Relaxed surfaces of Ag (P63/mmc)

Miller indices refer to the conventional cell with roughly a = 2.9 Å, c = 9.5 Å. A slab's termination, or an adsorbate's site, needn't be the most stable one. Unless it was free, the lattice is the bulk crystal's, which may come from another functional.

A (0001) slab (Ag8), relaxed in r2SCAN with the first 4 atoms held:
8
Lattice="2.9002 0 0 -1.4501 2.5117 0 0 0 31.0317" pbc="T T F"
Ag 0 1.674 11.952
Ag 0 0 14.328
Ag 1.45 0.837 16.704
Ag 0 0 19.08
Ag 1.45 0.837 7.215
Ag 0 0 9.574
Ag 0 1.674 21.456
Ag 0 0 23.82

A (10-10) slab (Ag24), relaxed in r2SCAN:
24
Lattice="2.9002 0 0 0 9.5038 0 0 0 28.6328" pbc="T T F"
Ag 0 7.128 7.34
Ag 1.45 0.003 8.039
Ag 1.45 4.749 8.039
Ag 0 2.376 8.791
Ag 1.45 7.128 9.767
Ag 0 0.021 10.541
Ag 0 4.731 10.541
Ag 1.45 2.376 11.369
Ag 0 7.128 12.231
Ag 1.45 0.005 13.058
Ag 1.45 4.747 13.058
Ag 0 2.376 13.896
Ag 1.45 7.128 14.737
Ag 0 4.757 15.575
Ag 0 9.499 15.575
Ag 1.45 2.376 16.402
Ag 0 7.128 17.263
Ag 1.45 4.773 18.092
Ag 1.45 9.483 18.092
Ag 0 2.376 18.866
Ag 1.45 7.128 19.842
Ag 0 4.755 20.594
Ag 0 9.501 20.594
Ag 1.45 2.376 21.293

A (10-12) slab (Ag28), relaxed in r2SCAN:
28
Lattice="2.9002 0 0 0 10.7497 0 0 0 28.4636" pbc="T T F"
Ag 1.45 1.713 7.28
Ag 0 4.2 7.582
Ag 1.45 9.574 7.6
Ag 1.45 6.685 7.913
Ag 0 0.509 9.427
Ag 1.45 3.025 9.811
Ag 0 8.374 9.757
Ag 0 5.522 10.15
Ag 1.45 10.086 11.645
Ag 0 1.834 12.004
Ag 1.45 7.232 12.005
Ag 1.45 4.352 12.369
Ag 0 8.934 13.881
Ag 1.45 0.68 14.232
Ag 0 6.055 14.232
Ag 0 3.176 14.583
Ag 1.45 7.758 16.095
Ag 1.45 4.878 16.458
Ag 0 10.276 16.459
Ag 1.45 2.024 16.818
Ag 0 6.588 18.314
Ag 0 3.735 18.706
Ag 1.45 9.085 18.653
Ag 0 0.851 19.037
Ag 1.45 5.425 20.55
Ag 1.45 2.535 20.863
Ag 0 7.91 20.881
Ag 1.45 10.397 21.184

A (10-11) slab (Ag24), relaxed in r2SCAN with the first 8 atoms held:
24
Lattice="2.9002 0 0 1.4501 9.8301 0 0 0 27.958" pbc="T T F"
Ag 2.9 5.18 12.057
Ag 1.45 2.669 12.259
Ag 2.9 0.158 12.461
Ag 1.45 7.263 13.473
Ag 1.45 4.538 14.485
Ag 2.9 2.027 14.687
Ag 2.9 9.346 14.89
Ag 2.9 6.621 15.901
Ag 2.9 6.421 7.291
Ag 1.45 3.95 7.42
Ag 2.9 1.475 7.66
Ag 1.45 8.57 8.52
Ag 1.45 5.837 9.659
Ag 2.9 3.313 9.855
Ag 1.45 0.767 10.022
Ag 2.9 7.916 11.031
Ag 2.9 3.901 16.92
Ag 1.45 1.402 17.119
Ag 1.45 8.71 17.311
Ag 1.45 5.996 18.315
Ag 1.45 3.21 19.389
Ag 2.9 0.729 19.537
Ag 2.9 8.077 19.74
Ag 2.9 5.339 20.629

A (20-21) slab (Ag72), relaxed in r2SCAN:
72
Lattice="2.9002 0 0 0 38.3458 0 0 0 25.6051" pbc="T T F"
Ag 0 0.018 7.368
Ag 0 26.355 7.406
Ag 1.45 7.166 7.497
Ag 1.45 23.904 7.809
Ag 0 4.72 7.886
Ag 1.45 2.279 8.337
Ag 0 21.475 8.348
Ag 1.45 28.619 8.418
Ag 0 9.424 8.505
Ag 1.45 16.536 8.609
Ag 0 35.751 8.587
Ag 0 14.098 9.062
Ag 1.45 33.312 9.071
Ag 0 18.834 9.542
Ag 0 30.862 9.507
Ag 1.45 11.666 9.572
Ag 1.45 37.994 9.746
Ag 1.45 26.029 9.814
Ag 0 6.838 9.91
Ag 0 23.554 10.299
Ag 1.45 4.357 10.361
Ag 1.45 21.038 10.768
Ag 0 1.905 10.869
Ag 0 28.303 10.9
Ag 1.45 9.112 10.991
Ag 0 16.265 11.022
Ag 1.45 35.431 11.065
Ag 1.45 13.788 11.553
Ag 0 32.965 11.554
Ag 0 11.343 12.114
Ag 1.45 18.505 12.11
Ag 1.45 30.526 12.053
Ag 0 37.674 12.221
Ag 1.45 6.525 12.35
Ag 0 25.697 12.254
Ag 0 4.063 12.847
Ag 1.45 23.216 12.758
Ag 0 20.754 13.255
Ag 1.45 1.582 13.351
Ag 1.45 27.95 13.384
Ag 0 8.773 13.495
Ag 1.45 15.936 13.491
Ag 0 35.099 13.552
Ag 0 13.49 14.052
Ag 1.45 32.66 14.051
Ag 0 30.194 14.54
Ag 1.45 11.014 14.583
Ag 0 18.167 14.614
Ag 1.45 25.374 14.736
Ag 1.45 37.322 14.705
Ag 0 6.241 14.837
Ag 0 22.922 15.244
Ag 1.45 3.725 15.306
Ag 1.45 20.44 15.695
Ag 0 1.25 15.791
Ag 0 27.631 15.859
Ag 0 15.612 16.033
Ag 1.45 8.445 16.064
Ag 1.45 34.763 16.098
Ag 1.45 13.181 16.543
Ag 0 32.313 16.534
Ag 0 10.743 16.996
Ag 1.45 29.873 17.018
Ag 1.45 17.855 17.1
Ag 0 37.005 17.187
Ag 1.45 5.804 17.257
Ag 0 25 17.268
Ag 1.45 22.559 17.719
Ag 0 3.375 17.796
Ag 0 20.113 18.108
Ag 1.45 0.924 18.199
Ag 1.45 27.26 18.237

A (20-23) slab (Ag72), relaxed in r2SCAN:
72
Lattice="2.9002 0 0 0 40.8934 0 0 0 24.907" pbc="T T F"
Ag 0 -0.002 7.369
Ag 1.45 12.603 7.783
Ag 0 15.094 7.792
Ag 0 33.065 7.764
Ag 1.45 35.559 7.805
Ag 0 38.061 7.896
Ag 1.45 17.568 7.957
Ag 1.45 9.78 8.423
Ag 0 30.235 8.4
Ag 1.45 1.972 8.838
Ag 0 22.395 8.931
Ag 0 4.453 8.96
Ag 1.45 6.944 9.034
Ag 1.45 24.886 8.952
Ag 0 27.384 9.013
Ag 0 19.565 9.436
Ag 1.45 39.958 9.576
Ag 1.45 32.107 10.037
Ag 0 11.65 10.053
Ag 1.45 14.197 10.149
Ag 0 34.643 10.15
Ag 0 16.723 10.234
Ag 1.45 37.152 10.229
Ag 0 8.806 10.69
Ag 1.45 29.259 10.66
Ag 0 0.977 11.206
Ag 1.45 21.389 11.184
Ag 1.45 3.498 11.29
Ag 0 23.943 11.304
Ag 0 6.012 11.378
Ag 1.45 26.46 11.356
Ag 1.45 18.614 11.857
Ag 0 39.048 11.895
Ag 0 31.164 12.346
Ag 1.45 10.706 12.364
Ag 0 13.252 12.454
Ag 1.45 15.799 12.543
Ag 1.45 33.699 12.454
Ag 0 36.234 12.561
Ag 1.45 7.891 13.05
Ag 0 28.35 13.012
Ag 0 20.493 13.53
Ag 1.45 0.045 13.551
Ag 0 2.562 13.604
Ag 1.45 23.007 13.618
Ag 1.45 5.116 13.723
Ag 0 25.528 13.701
Ag 0 17.698 14.217
Ag 1.45 38.139 14.247
Ag 0 9.782 14.673
Ag 1.45 30.246 14.678
Ag 1.45 12.308 14.758
Ag 0 32.756 14.757
Ag 0 14.855 14.854
Ag 1.45 35.291 14.87
Ag 1.45 27.44 15.331
Ag 0 6.94 15.471
Ag 1.45 19.561 15.873
Ag 0 22.052 15.947
Ag 0 40.014 15.894
Ag 1.45 1.619 15.955
Ag 0 4.11 15.976
Ag 1.45 24.533 16.069
Ag 1.45 16.725 16.484
Ag 0 37.163 16.507
Ag 1.45 8.937 16.95
Ag 0 29.337 17.011
Ag 0 11.411 17.115
Ag 1.45 13.902 17.124
Ag 1.45 31.84 17.102
Ag 0 34.333 17.143
Ag 0 26.506 17.538
